Relaxed surfaces of Hg2Zr2C3Hf2 (P-3m1)

Miller indices refer to the conventional cell with roughly a = 3.3 Å, c = 29.8 Å. A slab's termination, or an adsorbate's site, needn't be the most stable one. Unless it was free, the lattice is the bulk crystal's, which may come from another functional.

A (0001) slab (6 C, 4 Hf, 4 Hg and 4 Zr atoms), relaxed in RPBE with the first 9 atoms held:
18
Lattice="3.3603 0 0 -1.6802 2.9101 0 0 0 43.1319" pbc="T T F"
Hg 0 1.94 5.82
Hg 0 1.94 8.871
Zr 1.68 0.97 11.317
C 0 0 12.469
Hf 0 1.94 13.916
C 1.68 0.97 15.206
Hf 0 0 16.498
C 0 1.94 17.94
Zr 1.68 0.97 19.107
Hg 0 0 21.622
Zr 0 1.94 24.136
C 1.68 0.97 25.305
Hf 0 0 26.744
C 0 1.94 28.04
Hf 1.68 0.97 29.327
C 0 0 30.781
Zr 0 1.94 31.931
Hg 1.68 0.97 34.364

A (0001) slab with O added as an adsorbate (24 C, 16 Hf, 16 Hg, 1 O and 16 Zr atoms), relaxed in RPBE with the first 36 atoms held:
73
Lattice="6.7207 0 0 -3.3603 5.8203 0 0 0 43.1319" pbc="T T F"
Hg 0 1.94 5.82
Hg 3.36 1.94 5.82
Hg -1.68 4.85 5.82
Hg 1.68 4.85 5.82
Hg 0 1.94 8.871
Hg 3.36 1.94 8.871
Hg -1.68 4.85 8.871
Hg 1.68 4.85 8.871
Zr 1.68 0.97 11.317
Zr 5.041 0.97 11.317
Zr 0 3.88 11.317
Zr 3.36 3.88 11.317
C 0 0 12.469
C 3.36 0 12.469
C -1.68 2.91 12.469
C 1.68 2.91 12.469
Hf 0 1.94 13.916
Hf 3.36 1.94 13.916
Hf -1.68 4.85 13.916
Hf 1.68 4.85 13.916
C 1.68 0.97 15.206
C 5.041 0.97 15.206
C 0 3.88 15.206
C 3.36 3.88 15.206
Hf 0 0 16.498
Hf 3.36 0 16.498
Hf -1.68 2.91 16.498
Hf 1.68 2.91 16.498
C 0 1.94 17.94
C 3.36 1.94 17.94
C -1.68 4.85 17.94
C 1.68 4.85 17.94
Zr 1.68 0.97 19.107
Zr 5.041 0.97 19.107
Zr 0 3.88 19.107
Zr 3.36 3.88 19.107
Hg 0 0 21.622
Hg 3.36 0 21.625
Hg -1.68 2.91 21.622
Hg 1.68 2.91 21.622
Zr 0 1.94 24.133
Zr 3.36 1.941 24.137
Zr -1.681 4.85 24.137
Zr 1.681 4.85 24.137
C 1.68 0.97 25.307
C 5.041 0.97 25.307
C 0 3.88 25.307
C 3.36 3.88 25.307
Hf 0 0.002 26.744
Hf -1.679 2.909 26.744
Hf 1.679 2.909 26.744
Hf 3.36 0 26.752
C 0 1.94 28.048
C 3.36 1.941 28.042
C -1.681 4.85 28.042
C 1.681 4.85 28.042
Hf 1.67 0.976 29.335
Hf 5.05 0.976 29.335
Hf 0 3.869 29.335
Hf 3.36 3.88 29.317
C 3.36 0 30.764
C -1.681 2.911 30.785
C 1.681 2.911 30.785
C -3.36 5.819 30.785
Zr 3.36 1.941 31.907
Zr -1.681 4.85 31.907
Zr 1.681 4.85 31.907
Zr 0 1.94 32.043
Hg 3.36 3.88 34.329
Hg 1.734 0.939 34.366
Hg 4.987 0.939 34.366
Hg 0 3.942 34.366
O 3.36 0 35.689

A (0001) slab with O added as an adsorbate (24 C, 16 Hf, 16 Hg, 1 O and 16 Zr atoms), relaxed in RPBE with the first 36 atoms held:
73
Lattice="6.7207 0 0 -3.3603 5.8203 0 0 0 43.1319" pbc="T T F"
Hg 0 1.94 5.82
Hg 3.36 1.94 5.82
Hg -1.68 4.85 5.82
Hg 1.68 4.85 5.82
Hg 0 1.94 8.871
Hg 3.36 1.94 8.871
Hg -1.68 4.85 8.871
Hg 1.68 4.85 8.871
Zr 1.68 0.97 11.317
Zr 5.041 0.97 11.317
Zr 0 3.88 11.317
Zr 3.36 3.88 11.317
C 0 0 12.469
C 3.36 0 12.469
C -1.68 2.91 12.469
C 1.68 2.91 12.469
Hf 0 1.94 13.916
Hf 3.36 1.94 13.916
Hf -1.68 4.85 13.916
Hf 1.68 4.85 13.916
C 1.68 0.97 15.206
C 5.041 0.97 15.206
C 0 3.88 15.206
C 3.36 3.88 15.206
Hf 0 0 16.498
Hf 3.36 0 16.498
Hf -1.68 2.91 16.498
Hf 1.68 2.91 16.498
C 0 1.94 17.94
C 3.36 1.94 17.94
C -1.68 4.85 17.94
C 1.68 4.85 17.94
Zr 1.68 0.97 19.107
Zr 5.041 0.97 19.107
Zr 0 3.88 19.107
Zr 3.36 3.88 19.107
Hg 0 0 21.626
Hg 3.36 0 21.626
Hg -1.68 2.91 21.626
Hg 1.68 2.91 21.626
Zr 0 1.94 24.145
Zr 3.36 1.941 24.145
Zr -1.681 4.85 24.145
Zr 1.681 4.85 24.145
C 1.68 0.97 25.315
C 5.041 0.97 25.315
C 0 3.88 25.315
C 3.36 3.88 25.315
Hf 0 0 26.758
Hf 3.36 0 26.756
Hf -1.68 2.91 26.758
Hf 1.68 2.91 26.758
C 0 1.94 28.05
C 3.36 1.939 28.058
C -1.679 4.851 28.058
C 1.679 4.851 28.058
Hf 1.678 0.971 29.343
Hf 5.043 0.971 29.343
Hf 0 3.878 29.343
Hf 3.36 3.88 29.343
C 0 0.005 30.792
C 3.36 0 30.821
C -1.676 2.908 30.792
C 1.676 2.908 30.792
Zr 0 1.94 31.921
Zr 3.36 1.941 31.961
Zr -1.681 4.85 31.961
Zr 1.681 4.85 31.961
Hg 1.646 0.989 34.37
Hg 5.074 0.989 34.37
Hg 0 3.841 34.37
Hg 3.36 3.88 34.352
O 0 1.94 35.666
